Relaxed structures from a DFT study of interstitial H in amorphous In-Ga-Zn oxide (In:Ga:Zn = 5:1:3)

They can include metastable forms and reference structures, such as a clean host or a free molecule. Learned potentials proposed many of the starting structures, and made any amorphous part.

A periodic cell (Ga8HIn40O96Zn24, charge -1), relaxed in r2SCAN:
169
Lattice="12.9704 0 0 0 12.9704 0 0 0 12.9704" pbc="T T T"
O 10.768 7.005 0.043
O 5.833 4.344 0.061
O 0.33 4.366 0.213
O 10.451 2.778 0.271
Zn 12.2 11.203 0.416
In 11.194 4.906 0.544
O 10.525 10.057 0.534
Zn 4.159 4.418 0.941
In 1.232 2.529 1.023
O 2.972 6.054 0.965
O 11.052 12.763 1.008
O 7.621 1.751 1.091
In 4.087 7.848 1.086
O 2.548 9.248 1.119
Zn 4.543 0.839 1.221
In 7.54 4.223 1.165
In 2.829 11.384 1.215
O 5.877 8.936 1.256
O 2.524 0.761 1.378
Zn 7.497 7.813 1.62
O 4.836 11.861 1.559
Zn 9.45 2.143 1.78
O 0.691 11.278 1.764
In 6.632 10.736 1.973
In 0.59 9.096 2.172
O 7.393 6.061 2.318
Ga 10.19 9.756 2.254
O 10.536 5.379 2.5
O 12.968 1.717 2.598
O 8.434 9.281 2.667
In 11.488 0.192 2.917
O 8.229 3.433 2.928
O 1.85 3.753 2.855
O 4.436 4.448 2.851
O 0.778 7.13 2.921
O 5.038 1.428 3.042
Zn 7.07 1.623 3.034
O 7.111 12.482 3.021
In 2.434 5.806 3.08
O 4.292 7.178 3.122
O 11.526 8.77 3.074
In 1.471 0.172 3.152
O 9.779 1.207 3.444
Zn 5.745 5.767 3.358
O 10.409 11.219 3.422
O 2.974 11.733 3.49
In 11.776 6.587 3.711
In 3.608 2.771 3.8
In 4.957 12.383 3.819
In 8.855 5.122 4.043
O 5.644 10.353 4.029
In 8.735 12.347 4.234
O 0.828 9.733 4.323
O 12.833 12.398 4.328
In 0.42 3 4.378
O 2.096 1.538 4.603
In 4.862 8.498 4.601
O 12.322 4.755 4.651
In 8.663 8.833 4.754
O 6.765 5.161 4.873
O 9.71 6.913 4.892
In 11.896 10.457 4.86
O 6.847 7.964 5.02
O 7.49 1.447 5.06
Zn 2.254 10.931 5.061
O 2.231 6.227 5.179
In 1.373 8.087 5.457
O 8.098 10.753 5.507
In 9.828 1.935 5.566
O 11.945 1.997 5.591
O 3.261 9.357 5.618
O 4.473 3.116 5.676
O 12.448 7.218 5.74
O 10.067 12.792 5.765
In 6.594 3.31 5.89
O 8.902 3.783 5.856
O 5.232 12.525 5.925
O 10.332 9.468 5.974
Zn 6.237 10.743 5.999
O 1.471 3.677 6.207
In 12.935 0.283 6.296
In 0.128 5.261 6.532
In 6.678 6.547 6.527
O 4.654 7.237 6.466
Zn 10.72 7.599 6.556
O 1.984 12.129 6.555
Zn 6.88 0.463 6.682
Zn 3.19 6.016 6.832
O 12.267 11.291 6.826
Ga 3.055 3.098 6.873
In 9.682 11.243 7.075
Zn 3.716 12.913 7.159
O 1.411 8.867 7.449
O 6.718 4.767 7.619
O 6.755 2.125 7.726
In 3.824 8.989 7.663
O 5.77 9.928 7.691
O 9.71 1.818 7.823
O 2.977 1.621 7.903
Zn 8.448 3.394 7.902
O 7.867 12.21 7.85
O 3.528 4.537 8.029
O 0.032 1.223 8.15
O 11.825 4.608 8.095
O 1.324 6.205 8.079
O 7.836 7.43 8.091
In 1.089 10.943 8.089
O 10.985 7.668 8.429
In 11.56 2.61 8.498
O 4.79 12.732 8.821
Zn 5.211 4.64 8.89
Zn 6.443 8.464 8.947
In 0.376 7.908 8.993
O 2.959 10.332 9.006
O 10.203 11.596 9.056
Ga 1.636 1.402 9.186
O 4.641 7.69 9.156
Zn 5.743 1.451 9.264
O 9.244 4.405 9.335
Zn 1.956 4.798 9.316
Zn 7.881 5.852 9.325
In 6.458 11.383 9.261
In 9.12 0.416 9.441
Zn 9.349 8.518 9.501
O 1.433 12.48 9.547
In 11.005 5.837 9.619
O 1.061 3.153 9.79
H 2.541 9.356 9.885
In 11.915 10.744 9.899
O 7.652 9.611 10.119
O 7.105 0.288 10.199
O 10.654 1.827 10.346
O 4.958 2.985 10.305
O 6.282 5.415 10.313
In 3.504 11.916 10.348
O 9.257 6.819 10.47
O 2.167 8.547 10.499
O 12.462 7.147 10.69
Ga 3.675 7.314 10.658
O 2.771 1.029 10.823
O 2.749 5.743 10.846
O 5.217 10.788 10.874
O 10.537 9.41 10.954
In 9.542 3.471 11.262
Ga 6.288 3.902 11.316
O 11.378 4.522 11.272
O 7.654 2.693 11.364
Zn 12.957 3.361 11.376
Ga 3.864 2.203 11.635
O 12.227 11.996 11.574
Zn 1.062 12.896 11.565
O 9.276 12.807 11.66
Ga 11.681 8.24 12.007
In 6.274 9.388 12.009
In 9.205 10.72 12.049
O 4.671 7.933 12.05
O 2.327 11.382 12.106
In 11.152 0.86 12.235
Zn 1.742 9.487 12.167
In 7.277 0.681 12.281
O 0.221 1.607 12.298
Ga 9.06 6.822 12.279
O 5.176 1.197 12.469
Zn 1.918 5.253 12.49
O 8.882 5.029 12.741
O 7.98 8.193 12.732
O 2.956 3.312 12.825
O 7.357 11.115 12.945
O 0.023 9.114 12.961

A periodic cell (Ga8HIn40O96Zn24, charge -1), relaxed in HSE06:
169
Lattice="12.9704 0 0 0 12.9704 0 0 0 12.9704" pbc="T T T"
O 10.772 6.994 0.023
O 5.857 4.341 0.067
O 0.337 4.36 0.208
O 10.459 2.782 0.264
Zn 12.209 11.215 0.437
In 11.205 4.905 0.54
O 10.535 10.078 0.574
Zn 4.178 4.415 0.945
In 1.24 2.528 1.019
O 3.001 6.058 0.973
O 11.091 12.792 1.032
O 7.628 1.726 1.099
In 4.093 7.86 1.088
O 2.548 9.24 1.127
Zn 4.53 0.812 1.221
In 7.554 4.272 1.172
In 2.809 11.371 1.226
O 5.877 8.932 1.255
O 2.51 0.751 1.379
Zn 7.505 7.829 1.62
O 4.809 11.84 1.57
Zn 9.444 2.147 1.772
O 0.703 11.239 1.771
In 6.601 10.728 1.97
In 0.586 9.075 2.175
O 7.397 6.075 2.324
Ga 10.204 9.747 2.285
O 10.566 5.376 2.493
O 0.022 1.726 2.596
O 8.451 9.277 2.688
In 11.503 0.223 2.942
O 8.254 3.454 2.899
O 1.869 3.766 2.854
O 4.454 4.444 2.853
O 0.765 7.102 2.873
O 5.022 1.408 3.044
Zn 7.062 1.606 3.026
O 7.101 12.448 3.032
In 2.438 5.818 3.073
O 4.301 7.188 3.123
O 11.537 8.755 3.079
In 1.49 0.196 3.163
O 9.769 1.191 3.437
Zn 5.753 5.772 3.366
O 10.434 11.22 3.435
O 2.964 11.746 3.506
In 11.795 6.572 3.705
In 3.624 2.781 3.797
In 4.948 12.372 3.826
In 8.868 5.115 4.047
O 5.612 10.34 4.034
In 8.743 12.318 4.205
O 0.814 9.705 4.342
O 12.856 12.399 4.313
In 0.436 3.013 4.368
O 2.108 1.565 4.596
In 4.845 8.488 4.621
O 12.324 4.745 4.661
In 8.652 8.819 4.763
O 6.787 5.155 4.873
O 9.699 6.908 4.887
In 11.905 10.471 4.869
O 7.457 1.478 5.041
O 6.834 7.973 5.038
Zn 2.243 10.916 5.064
O 2.25 6.272 5.152
O 11.951 1.95 5.51
In 1.357 8.087 5.501
O 8.097 10.744 5.495
In 9.837 1.926 5.552
O 3.25 9.346 5.646
O 4.472 3.136 5.67
O 12.448 7.191 5.737
O 8.927 3.764 5.843
O 10.008 12.801 5.76
In 6.592 3.309 5.885
O 5.232 12.523 5.918
O 10.329 9.482 5.968
Zn 6.237 10.742 5.993
O 1.482 3.707 6.187
In 12.963 0.291 6.285
In 0.099 5.238 6.546
In 6.667 6.537 6.518
O 4.657 7.239 6.477
Zn 10.726 7.614 6.543
O 1.976 12.124 6.561
Zn 6.886 0.468 6.666
Zn 3.19 6.01 6.806
O 12.265 11.324 6.809
Ga 3.052 3.104 6.862
In 9.661 11.252 7.061
Zn 3.717 12.907 7.165
O 1.366 8.884 7.466
O 6.712 4.755 7.597
O 6.763 2.124 7.717
In 3.817 9.016 7.679
O 5.755 9.939 7.689
O 9.723 1.803 7.828
O 7.85 12.198 7.849
O 2.978 1.628 7.887
Zn 8.463 3.386 7.885
O 3.524 4.543 8.019
O 0.051 1.275 8.11
O 11.816 4.579 8.109
O 1.288 6.207 8.066
O 7.809 7.405 8.076
In 1.069 10.96 8.104
O 10.991 7.652 8.424
In 11.546 2.592 8.526
O 4.793 12.733 8.832
Zn 5.218 4.612 8.876
Zn 6.428 8.46 8.918
In 0.327 7.903 8.966
O 2.937 10.359 8.993
O 10.196 11.601 9.035
Ga 1.647 1.419 9.177
O 4.611 7.716 9.157
Zn 5.761 1.445 9.259
O 9.244 4.393 9.336
Zn 1.963 4.819 9.314
Zn 7.881 5.841 9.311
In 6.451 11.381 9.263
In 9.124 0.404 9.441
Zn 9.332 8.526 9.544
O 1.415 12.51 9.543
In 10.999 5.828 9.615
O 1.088 3.158 9.804
H 2.504 9.341 9.909
In 11.892 10.756 9.912
O 7.617 9.589 10.101
O 7.129 0.286 10.201
O 4.975 2.976 10.315
O 6.283 5.402 10.297
In 3.502 11.909 10.346
O 10.648 1.815 10.356
O 9.263 6.807 10.46
O 2.152 8.559 10.509
O 12.443 7.161 10.67
Ga 3.665 7.335 10.663
O 2.793 1.021 10.815
O 2.734 5.77 10.852
O 5.222 10.797 10.874
O 10.517 9.432 10.986
In 9.554 3.472 11.263
Ga 6.293 3.91 11.319
O 11.381 4.519 11.263
O 7.667 2.712 11.366
Zn 12.967 3.358 11.378
Ga 3.874 2.193 11.637
O 12.214 12 11.584
Zn 1.061 12.896 11.554
O 9.276 12.818 11.688
Ga 11.682 8.238 12.002
In 6.285 9.383 11.995
O 4.664 7.953 12.052
In 9.232 10.758 12.115
O 2.331 11.387 12.111
Zn 1.728 9.5 12.179
In 7.285 0.737 12.266
In 11.16 0.864 12.252
O 0.225 1.606 12.301
Ga 9.066 6.811 12.267
O 5.189 1.205 12.483
Zn 1.937 5.259 12.51
O 8.893 5.024 12.738
O 7.958 8.146 12.722
O 2.972 3.301 12.832
O 0.017 9.096 12.966
O 7.368 11.055 12.96
